Relaxed structures: amorphous As29S71

A learned potential made each cell by melting and quenching, and set its density. DFT then relaxed only the atoms.

A cell of the glass (As24S58), relaxed in r2SCAN-D3:
82
Lattice="13.0928 0 0 0 13.0928 0 0 0 13.0928" pbc="T T T"
S 1.742 1.035 0.133
S 8.87 3.282 0.118
S 12.236 5.054 0.319
As 7.366 1.619 0.451
S 8.577 9.959 0.456
S 3.074 7.028 0.7
S 12.554 7.067 0.834
S 11.675 1.699 1.179
S 9.587 8.454 1.341
As 0.077 13.071 1.304
S 1.203 10.192 1.36
S 6.086 4.801 1.522
As 9.26 11.883 1.5
As 2.373 8.435 2.295
S 7.384 5.922 2.65
S 7.806 1.247 2.68
S 4.287 9.64 2.669
S 7.374 12.34 2.743
S 11.414 2.044 3.188
S 3.002 3.882 3.251
As 8.873 4.343 3.487
S 1.585 2.445 3.636
As 12.832 3.799 3.602
S 10.511 5.935 3.621
S 7.389 9.256 3.785
As 5.41 8.15 3.97
S 2.089 12.191 4.099
S 0.846 10.754 4.866
S 4.604 1.151 5.186
S 5.498 4.634 5.241
S 2.803 6.704 5.209
As 3.221 4.518 5.419
S 12.598 7.561 5.483
S 8.646 4.303 5.708
S 10.573 10.645 5.701
S 12.323 3.846 5.813
As 10.774 5.604 5.844
S 6.37 0.32 5.895
As 12.337 12.053 5.912
As 7.323 9.892 5.968
As 3.147 12.716 6.028
S 5.24 8.981 6.139
S 1.563 1.104 6.793
As 1.055 6.776 6.757
S 8.601 8.204 6.848
S 5.922 5.271 7.172
As 10.482 9.278 7.492
S 1.723 8.787 7.737
S 6.189 0.168 7.928
S 4.314 5.513 8.221
As 12.799 11.629 8.334
S 1.184 0.257 8.623
S 10.736 12.565 8.629
As 9.869 3.074 8.695
As 3.589 8.067 8.726
S 6.638 1.93 8.918
S 8.792 5.085 8.919
S 6.519 9.867 9.249
S 9.835 10.825 9.2
S 4.535 10.047 9.592
S 11.853 6.487 9.758
S 8.427 1.687 9.851
As 12.923 4.505 9.958
As 6.798 7.729 10.125
S 11.218 3.118 10.535
S 8.98 8.034 10.589
S 3.648 2.109 10.739
As 9.862 5.915 10.749
S 2.815 7.234 10.673
S 5.983 4.377 11.127
S 2.018 11.342 11.152
S 4.569 0.414 11.441
S 4.16 3.704 11.894
S 0.629 4.542 12.117
S 6.074 8.011 12.25
As 3.848 8.527 12.236
As 0.436 10.188 12.296
S 12.109 11.915 12.725
S 8.559 12.974 12.72
As 7.425 4.972 12.799
As 3.12 12.395 12.845
S 11.192 8.219 13.011

A cell of the glass (As24S58), relaxed in r2SCAN-D3:
82
Lattice="13.0928 0 0 0 13.0928 0 0 0 13.0928" pbc="T T T"
S 5.934 8.98 0.494
S 4.233 0.405 0.812
S 0.123 0.914 0.855
S 7.146 11.824 1.005
S 7.599 6.019 1.115
As 5.474 6.781 1.061
S 1.288 10.89 1.058
S 2.06 8.992 1.243
S 11.222 0.656 1.275
S 0.502 7.659 1.344
As 1.798 4.114 1.471
S 3.994 3.705 1.611
S 9.238 9.191 1.572
S 6.996 2.154 1.826
S 11.03 5.799 2.066
As 7.209 9.836 2.221
As 5.971 0.166 2.281
S 0.83 2.164 2.323
S 10.163 4.007 2.562
As 2.113 12.205 2.79
As 10.16 10.292 3.359
S 3.808 10.806 3.406
S 6.75 7.895 3.704
As 9.836 6.661 3.844
As 3.564 7.713 3.902
S 8.183 10.971 4.176
S 11.181 3.564 4.29
S 3.437 5.571 4.549
S 10.973 8.482 4.534
S 0.597 11.964 4.463
As 1.143 5.447 4.62
S 3.565 0.87 4.841
S 7.496 2.277 4.926
S 1.656 8.483 4.941
S 5.454 8.295 5.171
As 4.648 12.006 5.228
S 10.814 5.272 5.449
S 1.202 3.51 5.804
S 6.36 3.696 5.918
As 1.789 0.008 6.071
S 1.03 7.034 6.237
S 8.512 1.432 6.465
S 3.178 11.495 6.871
As 11.503 11.35 7.438
S 6.883 0.64 7.476
S 7.699 6.764 7.75
S 11.989 9.153 7.712
As 5.629 2.521 7.802
S 11.967 1.8 7.854
As 0.916 4.324 7.9
As 8.489 4.639 7.923
S 3.67 7.765 7.964
S 0.316 11.918 8.576
S 5.855 10.292 8.721
S 0.664 2.254 8.79
S 3.005 4.571 8.767
S 9.849 11.686 9.013
As 0.601 9.702 9.083
S 10.503 2.022 9.259
S 6.847 3.699 9.288
S 2.71 6.53 9.307
As 9.249 7.459 9.304
S 9.983 5.328 9.544
As 5.21 8.318 9.596
S 4.88 0.264 10.148
As 10.907 0.04 10.359
As 6.204 11.534 10.597
S 3.037 12.521 10.631
S 3.573 9.039 11.07
S 12.577 9.927 11.099
S 8.165 7.789 11.278
S 11.879 8.017 11.315
S 9.187 0.325 11.797
As 7.497 5.704 11.935
S 5.247 5.977 12.015
As 4.155 10.96 11.989
S 12.799 4.97 12.212
As 0.634 7.05 12.213
S 1.468 3.916 12.334
As 4.397 2.392 12.881
S 6.656 2.471 12.939
S 10.104 1.729 12.98

A cell of the glass (As22S55), relaxed in r2SCAN-D3:
77
Lattice="12.8233 0 0 0 12.8233 0 0 0 12.8233" pbc="T T T"
As 10.22 2.061 0.406
S 8.072 5.083 0.357
S 11.388 0.08 0.561
As 9.578 11.559 0.794
As 6.335 6.443 0.872
S 5.968 10.936 1.087
S 12.554 7.072 1.151
As 1.9 6.7 1.747
S 7.666 8.143 1.689
S 4.623 1.274 1.848
S 8.477 1.634 1.878
S 11.277 3.286 1.967
S 5.974 9.274 2.148
S 2.334 8.846 2.417
As 3.133 12.438 2.422
S 9.996 10.677 2.84
S 11.847 7.879 2.858
As 0.334 9.772 2.999
As 6.067 0.078 3.098
S 1.341 0.844 3.251
As 9.654 2.742 3.499
S 4.572 6.718 4.091
S 3.498 3.847 4.156
S 5.3 4.807 4.241
As 9.057 12.292 4.156
S 4.356 11.941 4.271
S 10.691 0.95 4.511
S 6.669 1.899 4.57
S 0.524 5.104 4.716
S 1.697 1.154 5.23
S 0.313 9.442 5.271
As 7.669 9.659 5.291
S 11.954 3.975 5.709
S 3.534 6.795 5.882
As 2.431 4.796 5.954
S 8.854 7.831 6.024
S 1.647 10.789 6.003
S 9.291 11.068 6.058
S 0.614 12.575 6.283
As 6.626 0.948 6.587
S 5.939 9.498 6.778
S 7.359 6.718 6.858
S 10.885 5.168 7.002
S 8.39 2.338 7.122
S 4.937 2.25 7.398
S 6.627 8.112 8.157
As 3.808 0.683 8.524
S 10.957 0.785 8.566
S 11.939 10.206 8.588
S 2.086 8.447 8.743
S 9.214 1.845 8.911
As 11.733 4.403 9.007
S 2.297 2.267 9.155
As 1.242 10.446 9.357
S 8.792 11.215 9.689
S 6.604 4.567 9.925
S 9.483 7.854 9.883
S 3.734 8.826 9.886
S 12.5 6.298 9.976
As 10.953 11.719 9.971
S 9.872 4.551 10.271
S 5.146 0.623 10.402
As 1.055 0.944 10.507
As 4.771 5.644 10.769
As 8.585 9.482 11.186
As 10.593 6.462 11.273
S 12.647 2.665 11.474
S 3.819 12.351 11.521
S 0.949 9.869 11.587
S 5.933 7.406 11.696
As 6.867 3.544 11.912
S 0.928 4.18 12.027
As 2.992 9.066 12.074
S 2.456 0.858 12.303
S 2.508 6.841 12.384
S 4.761 4.173 12.516
S 10.425 9.764 12.491

A cell of the glass (As24S58), relaxed in r2SCAN-D3:
82
Lattice="13.0928 0 0 0 13.0928 0 0 0 13.0928" pbc="T T T"
As 4.44 9.356 0.131
S 1.514 10.864 0.159
S 6.19 0.71 0.284
S 2.388 2.614 0.632
S 10.154 0.088 0.689
S 10.502 3.506 0.79
S 8.496 3.916 1.11
S 7.193 9.843 1.495
S 10.96 1.694 1.665
S 2.825 6.123 1.795
S 11.797 8.163 1.897
As 7.018 1.157 2.349
S 5.294 2.63 2.635
S 10.727 9.672 2.73
S 1.08 6.134 2.89
As 7.099 8.122 3.008
As 0.712 8.401 2.962
S 4.41 5.979 3.092
As 7.82 11.242 3.176
S 0.938 11.774 3.16
S 5.989 12.521 3.416
S 4.923 7.895 3.644
S 2.89 11.425 3.73
S 1.881 1.98 3.87
As 0.212 0.53 4.305
S 5.048 2.932 4.628
S 10.107 6.843 4.723
S 7.35 9.632 4.711
As 10.716 9.01 4.925
S 12.952 8.793 5.037
S 3.064 9.997 5.145
As 3.485 1.402 5.394
S 10.551 12.92 5.573
As 2.403 4.558 5.704
S 7.078 5.502 5.822
S 8.621 2.478 5.877
As 8.178 0.243 6.225
S 0.756 12.911 6.353
As 8.649 6.948 6.487
S 3.549 6.289 6.639
S 0.487 5.281 6.736
S 3.023 2.83 7.077
As 7.09 3.577 7.121
S 3.248 10.911 7.112
S 5.813 0.328 7.188
As 1.6 7.161 7.336
As 11.79 0.142 7.363
S 11.851 2.416 7.67
As 10.017 5.267 7.736
S 5.875 8.872 8.107
S 3.737 9.36 8.235
S 12.009 10.092 8.274
S 8.797 12.84 8.337
S 8.335 4.314 8.869
S 5.823 7.129 9.078
As 6.637 12.811 9.107
S 10.83 6.557 9.454
S 1.648 6.814 9.608
As 0.837 9.774 9.594
As 12.869 2.051 9.661
As 1.877 4.595 9.673
S 9.451 8.058 9.805
S 0.949 12.049 9.839
As 10.86 9.766 10.117
S 6.313 1.777 10.159
S 2.855 12.452 10.415
S 12.904 4.131 10.518
S 10.961 1.516 10.818
As 6.783 7.299 11.231
S 9.808 11.39 11.174
S 12.537 9.079 11.321
S 7.198 9.496 11.311
S 5.327 10.287 11.336
S 3.101 5.021 11.539
As 7.697 1.578 11.901
As 11.54 12.792 11.957
S 2.337 9.349 12.157
S 3.694 3.202 12.258
S 7.609 3.823 12.359
As 2.805 12.676 12.697
S 1.178 1.139 12.91
S 5.239 7.276 12.878

A cell of the glass (As24S59), relaxed in r2SCAN-D3:
83
Lattice="13.147 0 0 0 13.147 0 0 0 13.147" pbc="T T T"
S 12.025 1.742 0.053
S 10.275 8.237 0.075
S 0.472 10.326 0.235
S 2.263 2.478 0.442
As 11.634 11.483 0.449
S 12.886 4.919 0.537
As 6.481 11.754 0.651
As 1.496 6.275 0.935
S 5.282 0.511 0.981
As 5.307 6.817 1.283
S 10.315 9.864 1.348
As 0.256 2.856 1.442
S 5.798 4.565 1.394
S 7.382 7.678 1.5
S 8.328 2.221 1.662
As 8.055 4.51 1.722
S 13.133 7.654 1.963
S 0.942 9.471 2.028
S 11.083 4.701 3.262
S 5.522 10.488 3.39
S 4.805 6.922 3.499
S 3.953 2.66 3.697
S 10.467 11.927 3.722
S 1.644 4.638 3.823
S 0.672 12.181 3.794
S 7.866 4.801 4.003
As 3.887 9.017 3.98
S 3.133 0.795 4.107
S 9.698 7.884 4.064
As 10.121 1.019 4.447
S 9.731 4.19 4.639
As 13.076 5.915 4.671
As 1 1.04 4.847
S 12.147 11.473 4.769
S 7.89 1.047 4.895
As 7.709 8.249 5.082
S 4.76 3.459 5.298
S 11.082 8.221 5.507
As 5.883 11.014 5.597
As 2.768 5.323 5.688
S 1.51 7.239 5.692
S 7.974 10.297 5.994
S 4.621 9.151 6.137
S 12.714 4.408 6.43
S 10.378 0.656 6.677
S 8.311 0.397 6.853
S 8.166 6.944 6.868
S 1.139 0.466 7.078
S 1.465 4.113 7.145
As 10.357 6.937 7.303
S 3.079 13.126 7.514
S 8.91 3.982 8.049
S 5.18 5.034 8.282
S 12.437 9.467 8.367
As 2.86 11.011 8.385
S 6.091 1.941 8.725
S 3.95 6.555 8.844
S 10.612 8.729 8.805
As 4.171 3.069 9.004
S 5.053 10.981 8.951
S 0.781 8.232 9.218
As 10.628 3.081 9.257
As 7.533 3.378 9.755
S 12.593 5.495 9.99
S 6.557 8.148 9.983
S 0.968 2.131 10.29
S 9.104 1.839 10.392
S 4.719 7.433 10.561
S 2.341 11.392 10.586
S 11.811 13.009 10.559
As 4.469 12.101 10.898
S 10.998 4.566 10.963
S 7.913 6.998 11.036
As 12.873 7.483 11.076
S 4.243 3.334 11.233
S 11.512 11.12 11.343
As 2.007 3.665 11.656
As 0.389 0.623 11.864
S 1.78 7.236 12.06
S 7.853 12.868 12.341
S 4.994 10.598 12.517
As 8.125 8.591 12.643
As 6.927 1.666 13.055

A cell of the glass (As24S58), relaxed in r2SCAN-D3:
82
Lattice="13.0928 0 0 0 13.0928 0 0 0 13.0928" pbc="T T T"
S 4.316 12.06 0.055
S 5.922 8.195 0.256
As 9.277 10.166 0.487
As 8.755 0.683 0.587
As 12.346 5.911 0.584
S 6.793 1.846 0.698
S 11.125 11.449 0.727
S 7.702 11.775 0.74
As 3.785 7.522 0.976
S 1.75 1.158 1.262
As 12.407 9.714 1.473
S 4.334 5.416 1.553
S 1.111 6.626 1.693
As 2.245 4.659 2.121
S 0.983 10.736 2.617
S 9.688 6.395 2.723
S 9.347 0.99 2.776
S 9.785 4.337 2.788
As 3.11 0.597 3.052
S 4.361 2.519 3.15
S 11.774 3.981 3.244
As 6.538 8.566 3.609
S 7.644 0.826 3.901
S 5.919 10.688 4.043
S 11.291 6.934 4.063
S 2.193 4.995 4.364
S 4.568 7.76 4.431
As 7.301 3.031 4.468
As 13.048 9.958 4.507
S 1.681 1.424 4.631
S 11.678 5.19 4.958
S 10.248 11.546 5.018
As 3.179 3.099 5.056
S 1.258 8.189 5.13
S 7.915 8.569 5.434
As 4.228 9.808 5.363
S 8.168 6.565 5.809
S 10.659 0.16 5.948
S 9.027 3.429 5.935
S 0.821 11.531 5.936
S 6.107 2.57 6.387
S 10.596 10.029 6.604
S 7.715 11.897 7.078
As 12.995 2.773 7.235
As 0.55 8.389 7.265
S 5.241 9.23 7.323
S 7.902 2.539 7.465
S 4.284 12.533 7.504
S 1.437 10.501 7.611
S 1.813 3.844 7.799
As 9.481 12.94 7.931
As 8.016 6.047 8.047
S 10.93 11.145 8.231
S 2.253 7.306 8.275
S 12.981 0.854 8.427
S 12.149 5.818 8.474
As 6.279 12.998 8.47
S 11.629 3.87 8.741
S 8.907 8.015 8.746
As 4.196 10.621 8.772
S 5.841 6.295 8.926
As 1.192 5.55 9.265
S 5.503 4.437 9.699
S 6.013 11.354 10.008
As 0.875 1.513 10.349
As 8.19 8.145 10.882
S 1.727 12.592 10.922
S 8.662 4.84 10.972
S 9.479 9.957 11.303
As 3.708 0.461 11.512
As 4.73 8.904 11.554
S 6.518 2.249 11.784
As 6.546 4.532 11.758
S 3.242 7.245 11.834
S 12.388 1.278 12.014
S 9.378 6.447 12.009
S 11.603 3.144 12.066
S 12.218 7.711 12.16
S 0.212 4.338 12.386
S 0.485 9.114 12.737
S 3.297 10.382 12.683
S 3.012 2.044 13.038
